Relaxed structures from a DFT study of Cr on Mo's site in free-standing monolayer 2H-MoS2

They can include metastable forms and reference structures, such as a clean host or a free molecule. Learned potentials proposed many of the starting structures, and made any amorphous part.

A slab (CrMo35S72, charge -1, net moment 1 μB), relaxed in r2SCAN+rVV10:
108
Lattice="19.0338 0 0 -9.5169 16.4837 0 0 0 19" pbc="T T F"
S 3.199 1.847 7.938
S 6.358 1.831 7.946
S 9.524 1.83 7.946
S 12.694 1.825 7.947
S 15.87 1.818 7.948
S -1.572 4.555 7.946
S 1.589 4.575 7.936
S 4.765 4.59 7.946
S 7.938 4.582 7.946
S 11.111 4.579 7.947
S 14.284 4.571 7.948
S -3.169 7.318 7.947
S -0.001 7.319 7.947
S 3.17 7.327 7.944
S 6.347 7.332 7.946
S 9.521 7.332 7.946
S 12.693 7.327 7.946
S -4.763 10.079 7.947
S -1.59 10.07 7.945
S 1.58 10.069 7.945
S 4.751 10.072 7.945
S 7.928 10.08 7.946
S 11.102 10.084 7.948
S -6.357 12.844 7.946
S -3.178 12.822 7.947
S -0.006 12.816 7.945
S 3.161 12.814 7.946
S 6.328 12.815 7.943
S 9.511 12.835 7.946
S -4.758 15.572 7.936
S -1.585 15.565 7.944
S 1.582 15.562 7.946
S 4.745 15.556 7.944
S 0.022 1.74 8.005
S -7.998 15.632 8.004
S 7.93 15.568 7.973
Mo 3.212 0.041 9.499
Mo 7.941 2.749 9.5
Mo 11.11 2.745 9.502
Mo 14.281 2.738 9.502
Mo 17.457 2.727 9.501
Mo 1.641 2.761 9.5
Mo 4.776 2.757 9.499
Mo -3.161 5.483 9.501
Mo 0.007 5.483 9.5
Mo 3.168 5.5 9.5
Mo 6.351 5.502 9.5
Mo 9.524 5.498 9.501
Mo 12.697 5.494 9.501
Mo -4.757 8.242 9.501
Mo -1.587 8.239 9.5
Mo 1.584 8.24 9.501
Mo 4.755 8.243 9.501
Mo 7.933 8.248 9.501
Mo 11.107 8.248 9.501
Mo -6.348 11.004 9.501
Mo -3.175 10.989 9.5
Mo -0.006 10.985 9.501
Mo 3.164 10.984 9.502
Mo 6.335 10.987 9.502
Mo 9.512 10.998 9.501
Mo -4.764 13.747 9.5
Mo -1.588 13.735 9.501
Mo 1.579 13.731 9.502
Mo 4.744 13.728 9.503
Mo 7.907 13.726 9.503
Mo -7.942 13.754 9.5
Cr 9.417 16.425 9.502
Mo -3.169 16.477 9.5
Mo 0 16.48 9.501
Mo 3.166 16.476 9.503
Mo 6.324 16.468 9.504
S 0.023 1.741 10.997
S -7.996 15.633 10.997
S 7.932 15.568 11.033
S 3.2 1.847 11.061
S 6.358 1.831 11.054
S 9.523 1.83 11.056
S 12.693 1.826 11.057
S 15.871 1.82 11.058
S -1.572 4.556 11.056
S 1.59 4.575 11.064
S 4.765 4.589 11.053
S 7.937 4.582 11.054
S 11.11 4.579 11.055
S 14.284 4.572 11.055
S -3.169 7.319 11.054
S -0.001 7.319 11.054
S 3.17 7.326 11.057
S 6.347 7.331 11.055
S 9.521 7.331 11.055
S 12.693 7.328 11.056
S -4.763 10.079 11.054
S -1.591 10.07 11.056
S 1.579 10.069 11.057
S 4.751 10.07 11.058
S 7.928 10.079 11.056
S 11.102 10.084 11.054
S -6.356 12.844 11.055
S -3.178 12.822 11.053
S -0.007 12.816 11.057
S 3.161 12.813 11.059
S 6.329 12.814 11.062
S 9.513 12.834 11.057
S -4.759 15.572 11.064
S -1.587 15.565 11.057
S 1.58 15.562 11.058
S 4.745 15.556 11.063

A slab (CrMo35S72, charge -1, net moment 3 μB), relaxed in r2SCAN+rVV10:
108
Lattice="19.0338 0 0 -9.5169 16.4837 0 0 0 19" pbc="T T F"
S 3.191 1.835 7.94
S 6.352 1.831 7.946
S 9.519 1.831 7.944
S 12.687 1.83 7.945
S -1.578 4.599 7.931
S 1.588 4.577 7.939
S 4.76 4.586 7.946
S 7.932 4.581 7.945
S 11.105 4.58 7.946
S 14.278 4.582 7.945
S -3.17 7.33 7.945
S 0.004 7.329 7.946
S 3.172 7.328 7.942
S 6.345 7.33 7.945
S 9.518 7.33 7.945
S 12.691 7.329 7.945
S -4.753 10.073 7.943
S -1.583 10.071 7.943
S 1.584 10.071 7.943
S 4.754 10.07 7.942
S 7.929 10.078 7.946
S 11.105 10.078 7.945
S -6.334 12.819 7.943
S -3.164 12.816 7.943
S 0 12.815 7.942
S 3.162 12.81 7.943
S 6.333 12.814 7.94
S 9.519 12.829 7.944
S 4.722 15.546 7.931
S -4.741 15.563 7.939
S -1.581 15.563 7.941
S 1.577 15.562 7.943
S -0.002 1.744 8.028
S 15.865 1.823 7.957
S -7.919 15.572 7.961
S 7.925 15.58 7.991
Mo 3.224 0.023 9.499
Mo 7.936 2.748 9.499
Mo 11.103 2.746 9.5
Mo 14.274 2.749 9.5
Mo -1.595 2.804 9.5
Mo 1.628 2.76 9.5
Mo 4.767 2.753 9.499
Mo -3.168 5.5 9.5
Mo 0.004 5.498 9.5
Mo 3.168 5.502 9.5
Mo 6.347 5.499 9.499
Mo 9.518 5.497 9.5
Mo 12.692 5.498 9.5
Mo -4.756 8.244 9.5
Mo -1.583 8.244 9.5
Mo 1.588 8.244 9.5
Mo 4.756 8.243 9.5
Mo 7.932 8.246 9.499
Mo 11.105 8.245 9.499
Mo -6.336 10.988 9.499
Mo -3.166 10.986 9.5
Mo 0 10.986 9.5
Mo 3.168 10.983 9.5
Mo 6.335 10.986 9.499
Mo 9.518 10.995 9.499
Mo -7.917 13.725 9.499
Mo -4.746 13.733 9.499
Mo -1.58 13.732 9.499
Mo 1.58 13.73 9.5
Mo 4.744 13.727 9.5
Mo 7.915 13.717 9.499
Cr 9.57 16.345 9.499
Mo -3.16 16.475 9.499
Mo -0.001 16.48 9.5
Mo 3.158 16.476 9.5
Mo 6.265 16.462 9.5
S -0.002 1.744 10.971
S 15.865 1.822 11.043
S -7.918 15.572 11.037
S 7.926 15.579 11.007
S 3.191 1.834 11.059
S 6.352 1.83 11.053
S 9.518 1.831 11.055
S 12.687 1.83 11.055
S -1.578 4.599 11.069
S 1.588 4.577 11.061
S 4.76 4.586 11.053
S 7.932 4.581 11.054
S 11.105 4.58 11.054
S 14.278 4.582 11.055
S -3.17 7.33 11.055
S 0.004 7.329 11.055
S 3.172 7.327 11.057
S 6.346 7.329 11.054
S 9.518 7.33 11.054
S 12.691 7.329 11.055
S -4.754 10.074 11.056
S -1.583 10.072 11.057
S 1.584 10.071 11.057
S 4.754 10.07 11.057
S 7.93 10.078 11.052
S 11.105 10.078 11.053
S -6.334 12.82 11.055
S -3.165 12.816 11.055
S 0 12.815 11.057
S 3.162 12.81 11.056
S 6.334 12.815 11.059
S 9.519 12.829 11.054
S 4.722 15.546 11.069
S -4.741 15.563 11.059
S -1.581 15.563 11.057
S 1.577 15.562 11.057

A slab (CrMo35S72, charge -1, net moment 1 μB), relaxed in HSE06:
108
Lattice="18.902 0 0 -9.451 16.3696 0 0 0 19" pbc="T T F"
S 3.185 1.839 7.947
S 1.583 4.544 7.944
S 6.278 12.72 7.949
S 4.704 15.446 7.949
S -4.724 15.468 7.944
S 0.024 1.733 8.009
S 6.317 1.82 7.954
S 9.459 1.818 7.953
S 12.606 1.814 7.953
S 15.764 1.806 7.955
S -1.56 4.529 7.951
S 11.034 4.548 7.954
S 14.186 4.541 7.954
S 4.735 4.561 7.954
S 7.884 4.552 7.954
S -3.147 7.269 7.954
S 0 7.269 7.954
S 3.149 7.276 7.951
S 6.304 7.282 7.953
S 9.456 7.282 7.954
S 12.605 7.278 7.953
S -4.729 10.009 7.954
S -1.58 10.001 7.952
S 1.568 9.999 7.952
S 4.717 9.999 7.952
S 7.874 10.01 7.953
S 11.025 10.015 7.955
S -3.156 12.735 7.955
S -0.008 12.727 7.952
S 3.135 12.723 7.951
S 9.447 12.749 7.956
S -6.309 12.754 7.952
S 7.849 15.444 7.966
S -7.938 15.524 8.01
S -1.575 15.458 7.951
S 1.567 15.454 7.952
Mo 3.193 0.048 9.5
Mo -1.563 2.718 9.5
Mo 1.638 2.741 9.5
Mo 4.749 2.742 9.5
Mo 7.889 2.731 9.5
Mo 11.034 2.727 9.5
Mo 14.183 2.719 9.5
Mo -3.139 5.447 9.499
Mo 0.007 5.447 9.5
Mo 3.15 5.464 9.5
Mo 6.31 5.466 9.5
Mo 9.459 5.461 9.5
Mo 12.609 5.457 9.5
Mo -4.724 8.186 9.499
Mo -1.575 8.182 9.5
Mo 1.574 8.183 9.5
Mo 4.723 8.185 9.5
Mo 7.879 8.192 9.5
Mo 11.031 8.191 9.5
Mo -6.303 10.927 9.5
Mo -3.152 10.914 9.5
Mo -0.006 10.909 9.5
Mo 3.14 10.907 9.5
Mo 6.289 10.907 9.5
Mo 9.447 10.923 9.5
Mo -1.577 13.641 9.5
Mo 1.565 13.635 9.5
Mo 4.705 13.629 9.5
Mo 7.842 13.627 9.5
Mo -7.878 13.657 9.5
Mo -4.73 13.652 9.5
Mo 6.272 16.347 9.5
Cr 9.336 16.303 9.5
Mo -3.145 16.365 9.5
Mo -0.001 16.367 9.5
Mo 3.14 16.363 9.5
S 0.024 1.733 10.991
S 6.318 1.82 11.046
S 9.459 1.818 11.047
S 12.606 1.814 11.047
S 15.764 1.807 11.044
S -1.56 4.529 11.048
S 11.034 4.548 11.046
S 14.186 4.541 11.045
S 4.735 4.561 11.046
S 7.884 4.552 11.047
S -3.147 7.269 11.045
S 0 7.269 11.045
S 3.149 7.276 11.049
S 6.304 7.282 11.047
S 9.456 7.282 11.046
S 12.606 7.278 11.046
S -4.729 10.009 11.045
S -1.58 10.001 11.047
S 1.567 9.999 11.048
S 4.717 9.999 11.049
S 7.874 10.01 11.047
S 11.026 10.015 11.045
S -3.156 12.735 11.045
S -0.008 12.727 11.048
S 3.135 12.723 11.05
S 9.447 12.749 11.045
S -6.308 12.753 11.048
S 7.849 15.444 11.034
S -7.938 15.524 10.991
S -1.575 15.458 11.049
S 1.567 15.454 11.048
S 3.185 1.839 11.054
S 1.582 4.545 11.056
S 6.278 12.72 11.052
S 4.704 15.446 11.051
S -4.724 15.468 11.056

A slab (CrMo35S72, charge -2, net moment 2 μB), relaxed in r2SCAN+rVV10:
108
Lattice="19.0338 0 0 -9.5169 16.4837 0 0 0 19" pbc="T T F"
S 3.178 1.832 7.946
S 6.346 1.827 7.947
S 9.516 1.829 7.945
S 12.685 1.828 7.946
S 15.852 1.835 7.943
S -1.58 4.576 7.935
S 1.58 4.578 7.935
S 4.754 4.583 7.948
S 7.928 4.579 7.947
S 11.104 4.58 7.947
S 14.279 4.585 7.947
S -3.167 7.327 7.944
S 0 7.325 7.947
S 3.168 7.327 7.944
S 6.342 7.33 7.946
S 9.517 7.331 7.947
S 12.691 7.33 7.946
S -4.752 10.073 7.944
S -1.583 10.071 7.943
S 1.584 10.071 7.942
S 4.753 10.074 7.944
S 7.928 10.081 7.948
S 11.106 10.081 7.947
S -6.332 12.82 7.942
S -3.163 12.815 7.944
S 0.001 12.816 7.942
S 3.166 12.817 7.944
S 6.334 12.822 7.939
S 9.516 12.834 7.948
S -4.746 15.561 7.94
S -1.582 15.562 7.943
S 1.583 15.562 7.942
S 4.749 15.562 7.936
S 0.001 1.729 8.023
S -7.93 15.573 7.969
S 7.948 15.584 7.981
Mo 3.216 0.013 9.5
Mo 15.815 0.02 9.499
Mo 4.761 2.749 9.5
Mo 7.932 2.745 9.5
Mo 11.101 2.746 9.499
Mo 1.617 2.771 9.5
Mo 14.27 2.751 9.499
Mo 17.411 2.766 9.499
Mo -3.16 5.499 9.499
Mo 0 5.491 9.5
Mo 3.16 5.5 9.5
Mo 6.342 5.498 9.5
Mo 9.516 5.497 9.5
Mo 12.691 5.499 9.499
Mo -4.753 8.243 9.5
Mo -1.584 8.244 9.5
Mo 1.585 8.244 9.5
Mo 4.753 8.244 9.5
Mo 7.929 8.247 9.5
Mo 11.105 8.247 9.5
Mo -6.333 10.99 9.5
Mo -3.165 10.985 9.5
Mo 0.001 10.986 9.499
Mo 3.166 10.986 9.499
Mo 6.333 10.993 9.499
Mo 9.517 10.998 9.5
Mo -7.912 13.722 9.5
Mo -4.745 13.731 9.5
Mo -1.58 13.731 9.499
Mo 1.582 13.732 9.499
Mo 4.749 13.734 9.499
Mo 7.911 13.722 9.499
Cr 9.538 16.371 9.5
Mo -3.164 16.472 9.5
Mo 0.001 16.478 9.499
Mo 3.166 16.472 9.499
S 0 1.729 10.977
S -7.93 15.573 11.031
S 7.947 15.584 11.018
S 3.178 1.832 11.054
S 6.347 1.827 11.053
S 9.517 1.828 11.053
S 12.686 1.827 11.052
S 15.851 1.835 11.055
S -1.581 4.575 11.064
S 1.58 4.578 11.065
S 4.754 4.583 11.052
S 7.929 4.579 11.053
S 11.104 4.579 11.052
S 14.279 4.584 11.052
S -3.167 7.326 11.055
S 0 7.325 11.053
S 3.168 7.328 11.056
S 6.342 7.33 11.054
S 9.517 7.331 11.053
S 12.691 7.33 11.053
S -4.752 10.073 11.055
S -1.583 10.071 11.056
S 1.584 10.072 11.056
S 4.753 10.074 11.055
S 7.928 10.082 11.052
S 11.106 10.081 11.052
S -6.332 12.82 11.058
S -3.163 12.815 11.055
S 0.001 12.816 11.056
S 3.166 12.817 11.054
S 6.333 12.823 11.059
S 9.516 12.834 11.051
S -4.746 15.561 11.06
S -1.581 15.561 11.056
S 1.584 15.562 11.056
S 4.749 15.563 11.061

A slab (CrMo35S72, charge -2, net moment 2 μB), relaxed in HSE06:
108
Lattice="18.902 0 0 -9.451 16.3696 0 0 0 19" pbc="T T F"
S -1.573 4.546 7.943
S 1.569 4.544 7.943
S -6.287 12.732 7.948
S 6.285 12.732 7.949
S -4.709 15.454 7.945
S 4.707 15.454 7.946
S -0.002 1.712 8.031
S 3.163 1.824 7.953
S 6.306 1.816 7.954
S 9.45 1.817 7.954
S 12.594 1.816 7.956
S 15.736 1.823 7.955
S 11.026 4.55 7.955
S 4.722 4.555 7.955
S 7.874 4.55 7.954
S 14.178 4.555 7.956
S -3.147 7.278 7.952
S -0.001 7.273 7.955
S 3.144 7.277 7.951
S 6.298 7.282 7.953
S 9.45 7.283 7.955
S 12.602 7.281 7.954
S -4.72 10.004 7.952
S -1.573 10.002 7.951
S 1.571 10.002 7.951
S 4.718 10.004 7.952
S 7.872 10.014 7.956
S 11.027 10.014 7.956
S -3.143 12.728 7.952
S -0.001 12.727 7.951
S 3.141 12.728 7.953
S 9.45 12.749 7.96
S -7.873 15.469 7.979
S -1.57 15.454 7.951
S 1.568 15.454 7.951
S 7.87 15.47 7.979
Mo 3.206 0.021 9.5
Mo 15.694 0.019 9.501
Mo 1.613 2.747 9.5
Mo 4.733 2.734 9.499
Mo 7.878 2.729 9.5
Mo 11.022 2.729 9.5
Mo 14.166 2.734 9.501
Mo 17.286 2.75 9.5
Mo -3.141 5.465 9.5
Mo -0.002 5.452 9.5
Mo 3.138 5.464 9.499
Mo 6.299 5.463 9.499
Mo 9.45 5.461 9.5
Mo 12.6 5.464 9.5
Mo -4.722 8.187 9.5
Mo -1.575 8.187 9.5
Mo 1.573 8.187 9.5
Mo 4.719 8.187 9.5
Mo 7.873 8.192 9.5
Mo 11.026 8.192 9.5
Mo -6.29 10.915 9.5
Mo -3.144 10.91 9.5
Mo -0.001 10.91 9.5
Mo 3.142 10.91 9.5
Mo 6.287 10.915 9.5
Mo 9.45 10.923 9.5
Mo -7.851 13.628 9.5
Mo -4.713 13.637 9.5
Mo -1.57 13.637 9.5
Mo 1.568 13.637 9.5
Mo 4.711 13.638 9.501
Mo 7.849 13.628 9.501
Cr 9.449 16.242 9.501
Mo -3.14 16.359 9.5
Mo -0.001 16.365 9.5
Mo 3.137 16.358 9.501
S -0.002 1.713 10.97
S 3.164 1.824 11.046
S 6.305 1.816 11.044
S 9.449 1.818 11.046
S 12.594 1.816 11.045
S 15.737 1.823 11.046
S 4.722 4.555 11.043
S 7.874 4.55 11.044
S 11.025 4.55 11.045
S 14.177 4.555 11.044
S -3.147 7.278 11.048
S -0.001 7.273 11.044
S 3.145 7.277 11.047
S 6.298 7.281 11.045
S 9.45 7.283 11.045
S 12.602 7.282 11.046
S -4.72 10.004 11.048
S -1.573 10.002 11.049
S 1.571 10.001 11.049
S 4.717 10.004 11.048
S 7.872 10.013 11.044
S 11.028 10.013 11.044
S -3.143 12.728 11.048
S -0.001 12.727 11.049
S 3.14 12.727 11.048
S 9.45 12.749 11.041
S -7.873 15.47 11.022
S -1.571 15.454 11.049
S 1.568 15.454 11.05
S 7.871 15.469 11.023
S -1.572 4.546 11.057
S 1.57 4.544 11.056
S -6.287 12.732 11.052
S 6.285 12.732 11.052
S -4.709 15.455 11.054
S 4.706 15.454 11.056

A slab (CrMo35S72), relaxed in HSE06:
108
Lattice="18.902 0 0 -9.451 16.3696 0 0 0 19" pbc="T T F"
S 3.144 1.815 7.945
S 1.567 4.532 7.95
S 9.449 12.736 7.949
S -0.003 1.739 8
S 6.297 1.816 7.952
S 9.451 1.817 7.955
S 12.603 1.816 7.956
S 15.754 1.815 7.95
S -1.572 4.532 7.952
S 4.722 4.544 7.95
S 7.874 4.545 7.953
S 11.026 4.545 7.955
S 14.177 4.543 7.955
S -3.151 7.27 7.955
S -0.002 7.27 7.953
S 3.148 7.271 7.952
S 6.299 7.275 7.952
S 9.45 7.275 7.954
S 12.6 7.274 7.955
S -4.73 10.005 7.955
S -1.578 10.002 7.955
S 1.575 10.003 7.954
S 4.728 10.007 7.955
S 7.875 10.006 7.954
S 11.024 10.006 7.954
S -6.311 12.742 7.953
S -3.155 12.733 7.955
S -0.001 12.733 7.956
S 3.153 12.734 7.957
S 6.308 12.744 7.955
S -7.946 15.498 8
S -4.742 15.46 7.951
S -1.58 15.46 7.955
S 1.579 15.461 7.957
S 4.739 15.461 7.956
S 7.941 15.498 8.002
Cr -0.001 -0.001 9.5
Mo 3.132 0.004 9.498
Mo 6.29 -0.001 9.5
Mo 9.45 -0.001 9.503
Mo 12.609 -0.001 9.504
Mo 15.767 0.004 9.503
Mo 1.569 2.71 9.498
Mo 4.72 2.725 9.498
Mo 7.873 2.726 9.5
Mo 11.026 2.726 9.503
Mo 14.179 2.725 9.503
Mo 17.33 2.711 9.501
Mo -0.002 5.447 9.499
Mo 3.145 5.448 9.497
Mo 15.754 5.448 9.502
Mo 6.297 5.455 9.499
Mo 9.449 5.455 9.501
Mo 12.601 5.455 9.503
Mo -1.576 8.181 9.501
Mo 1.574 8.181 9.499
Mo 4.724 8.184 9.499
Mo 7.874 8.186 9.501
Mo 11.025 8.185 9.502
Mo 14.175 8.184 9.502
Mo -3.154 10.913 9.502
Mo -0.001 10.912 9.502
Mo 3.151 10.914 9.502
Mo 6.304 10.919 9.502
Mo 9.45 10.916 9.502
Mo 12.595 10.919 9.501
Mo -4.734 13.644 9.5
Mo -1.579 13.642 9.502
Mo 1.576 13.642 9.503
Mo 4.732 13.645 9.504
Mo 7.887 13.652 9.502
Mo 11.012 13.652 9.5
S 0 1.74 10.999
S 6.295 1.817 11.047
S 9.448 1.818 11.05
S -1.57 4.532 11.048
S 1.568 4.532 11.046
S 4.721 4.543 11.045
S 7.872 4.546 11.047
S 11.025 4.546 11.05
S -3.15 7.27 11.048
S -0.001 7.269 11.046
S 3.148 7.269 11.045
S 6.298 7.274 11.047
S 9.449 7.275 11.048
S 12.6 7.275 11.05
S -4.73 10.006 11.048
S -1.578 10.002 11.048
S 1.575 10.001 11.048
S 4.728 10.005 11.047
S 7.875 10.005 11.049
S 11.024 10.006 11.049
S -6.311 12.743 11.049
S -3.156 12.733 11.048
S -0.002 12.732 11.049
S 3.153 12.733 11.05
S -7.944 15.499 10.999
S -4.743 15.462 11.047
S -1.582 15.461 11.048
S 7.944 15.499 11.002
S 3.144 1.815 11.05
S 12.603 1.817 11.051
S 15.756 1.816 11.055
S 14.178 4.544 11.05
S 6.309 12.742 11.05
S 9.45 12.736 11.054
S 1.577 15.461 11.05
S 4.74 15.461 11.052

A slab (CrMo35S72, charge -1, net moment 1 μB), relaxed in HSE06:
108
Lattice="18.902 0 0 -9.451 16.3696 0 0 0 19" pbc="T T F"
S 15.716 1.839 7.947
S -1.584 4.545 7.944
S -6.279 12.72 7.948
S -4.705 15.447 7.948
S 4.723 15.468 7.945
S -0.025 1.734 8.009
S 3.136 1.807 7.955
S 6.295 1.814 7.952
S 9.442 1.819 7.953
S 12.584 1.821 7.954
S 1.559 4.53 7.951
S 4.715 4.541 7.954
S 7.867 4.549 7.953
S 11.017 4.552 7.954
S 14.166 4.561 7.954
S -3.15 7.277 7.951
S -0.001 7.27 7.954
S 3.146 7.27 7.954
S 6.296 7.278 7.953
S 9.445 7.282 7.954
S 12.597 7.283 7.953
S -4.718 10 7.951
S -1.568 10 7.952
S 1.579 10.002 7.952
S 4.728 10.01 7.954
S 7.876 10.015 7.955
S 11.027 10.011 7.953
S -3.136 12.724 7.95
S 0.007 12.728 7.952
S 3.155 12.736 7.955
S 9.454 12.749 7.956
S 6.307 12.754 7.952
S -7.85 15.445 7.965
S -1.568 15.455 7.951
S 1.574 15.459 7.951
S 7.937 15.524 8.009
Mo 15.708 0.049 9.5
Mo 1.562 2.719 9.499
Mo 4.718 2.72 9.499
Mo 7.867 2.728 9.5
Mo 11.012 2.732 9.5
Mo 14.152 2.742 9.5
Mo 17.263 2.742 9.5
Mo -0.008 5.448 9.499
Mo 3.138 5.448 9.499
Mo -3.15 5.464 9.5
Mo 6.292 5.458 9.499
Mo 9.442 5.462 9.5
Mo 12.591 5.467 9.5
Mo -4.724 8.186 9.5
Mo -1.575 8.183 9.5
Mo 1.574 8.183 9.5
Mo 4.723 8.186 9.5
Mo 7.87 8.192 9.5
Mo 11.022 8.193 9.5
Mo -6.29 10.908 9.5
Mo -3.141 10.908 9.5
Mo 0.005 10.91 9.5
Mo 3.152 10.915 9.5
Mo 6.302 10.928 9.5
Mo 9.454 10.923 9.5
Mo -7.843 13.628 9.5
Mo -4.706 13.63 9.5
Mo -1.566 13.636 9.5
Mo 1.577 13.642 9.5
Mo 4.729 13.653 9.5
Mo 7.877 13.658 9.5
Cr -9.336 16.303 9.5
Mo -6.273 16.348 9.499
Mo -3.141 16.363 9.5
Mo 0 16.367 9.5
Mo 3.144 16.366 9.5
S -0.025 1.734 10.99
S 3.137 1.807 11.043
S 6.295 1.815 11.047
S 9.442 1.819 11.047
S 12.584 1.821 11.046
S 1.559 4.53 11.047
S 4.715 4.541 11.044
S 7.867 4.549 11.046
S 11.017 4.553 11.046
S 14.166 4.562 11.046
S -3.15 7.277 11.049
S -0.001 7.269 11.045
S 3.146 7.27 11.045
S 6.296 7.278 11.046
S 9.445 7.282 11.046
S 12.597 7.283 11.047
S -4.718 10 11.048
S -1.569 10 11.048
S 1.579 10.001 11.048
S 4.728 10.01 11.046
S 7.876 10.015 11.045
S 11.027 10.011 11.047
S -3.136 12.724 11.049
S 0.007 12.728 11.048
S 3.155 12.736 11.045
S 9.454 12.749 11.044
S 6.308 12.754 11.048
S -7.85 15.445 11.034
S -1.568 15.455 11.048
S 1.574 15.459 11.049
S 7.938 15.524 10.991
S 15.716 1.839 11.054
S -1.583 4.545 11.055
S -6.279 12.72 11.051
S -4.705 15.447 11.051
S 4.723 15.468 11.056

A slab (CrMo35S72, charge +1, net moment 1 μB), relaxed in rev-vdW-DF2:
108
Lattice="19.0201 0 0 -9.5101 16.4719 0 0 0 19" pbc="T T F"
S 3.166 1.828 7.927
S 6.337 1.829 7.931
S 9.51 1.83 7.931
S 12.683 1.829 7.932
S 15.854 1.828 7.928
S -1.579 4.562 7.931
S 1.579 4.562 7.93
S 4.753 4.573 7.93
S 7.924 4.575 7.931
S 11.096 4.575 7.931
S 14.267 4.573 7.931
S -3.169 7.316 7.932
S 0 7.316 7.932
S 3.169 7.316 7.932
S 6.34 7.321 7.93
S 9.51 7.322 7.931
S 12.68 7.321 7.931
S -4.759 10.069 7.932
S -1.586 10.066 7.932
S 1.586 10.066 7.932
S 4.759 10.069 7.932
S 7.925 10.069 7.931
S 11.095 10.069 7.931
S -6.349 12.824 7.931
S -3.174 12.814 7.933
S 0 12.813 7.932
S 3.174 12.814 7.933
S 6.349 12.824 7.932
S 9.51 12.816 7.928
S -4.77 15.558 7.931
S -1.589 15.558 7.932
S 1.59 15.558 7.933
S 4.77 15.559 7.932
S 0 1.755 7.978
S -7.99 15.594 7.978
S 7.99 15.594 7.979
Cr 0 0 9.5
Mo 3.156 0.005 9.5
Mo 6.331 0 9.5
Mo 9.51 0 9.5
Mo 12.689 0.001 9.501
Mo 15.863 0.005 9.501
Mo 1.583 2.731 9.499
Mo 4.752 2.743 9.499
Mo 7.924 2.744 9.5
Mo 11.096 2.744 9.5
Mo 14.268 2.743 9.5
Mo 17.437 2.731 9.5
Mo -3.166 5.483 9.5
Mo 0 5.482 9.499
Mo 3.166 5.483 9.499
Mo 6.338 5.49 9.5
Mo 9.51 5.491 9.5
Mo 12.682 5.49 9.5
Mo -4.755 8.236 9.5
Mo -1.585 8.233 9.5
Mo 1.585 8.233 9.5
Mo 4.755 8.236 9.5
Mo 7.925 8.238 9.5
Mo 11.095 8.237 9.5
Mo -6.345 10.989 9.5
Mo -3.172 10.983 9.5
Mo 0 10.981 9.5
Mo 3.172 10.983 9.5
Mo 6.345 10.988 9.5
Mo 9.51 10.985 9.5
Mo -4.762 13.731 9.5
Mo -1.587 13.728 9.501
Mo 1.587 13.728 9.501
Mo 4.763 13.731 9.501
Mo 7.937 13.736 9.501
Mo 11.084 13.736 9.5
S 0 1.755 11.021
S -7.99 15.594 11.022
S 7.99 15.594 11.022
S 3.166 1.828 11.072
S 6.337 1.829 11.069
S 9.51 1.83 11.07
S 12.683 1.829 11.069
S 15.854 1.828 11.073
S -1.579 4.562 11.069
S 1.579 4.562 11.068
S 4.752 4.574 11.068
S 7.924 4.575 11.069
S 11.096 4.575 11.069
S 14.267 4.574 11.069
S -3.169 7.316 11.068
S 0 7.316 11.068
S 3.169 7.316 11.068
S 6.34 7.321 11.069
S 9.51 7.322 11.069
S 12.68 7.321 11.069
S -4.759 10.069 11.068
S -1.586 10.065 11.069
S 1.586 10.065 11.069
S 4.758 10.069 11.068
S 7.925 10.069 11.069
S 11.095 10.069 11.069
S -6.349 12.824 11.07
S -3.174 12.814 11.068
S 0 12.813 11.069
S 3.174 12.814 11.068
S 6.349 12.823 11.07
S 9.51 12.816 11.073
S -4.77 15.559 11.069
S -1.59 15.558 11.068
S 1.589 15.558 11.069
S 4.77 15.559 11.07
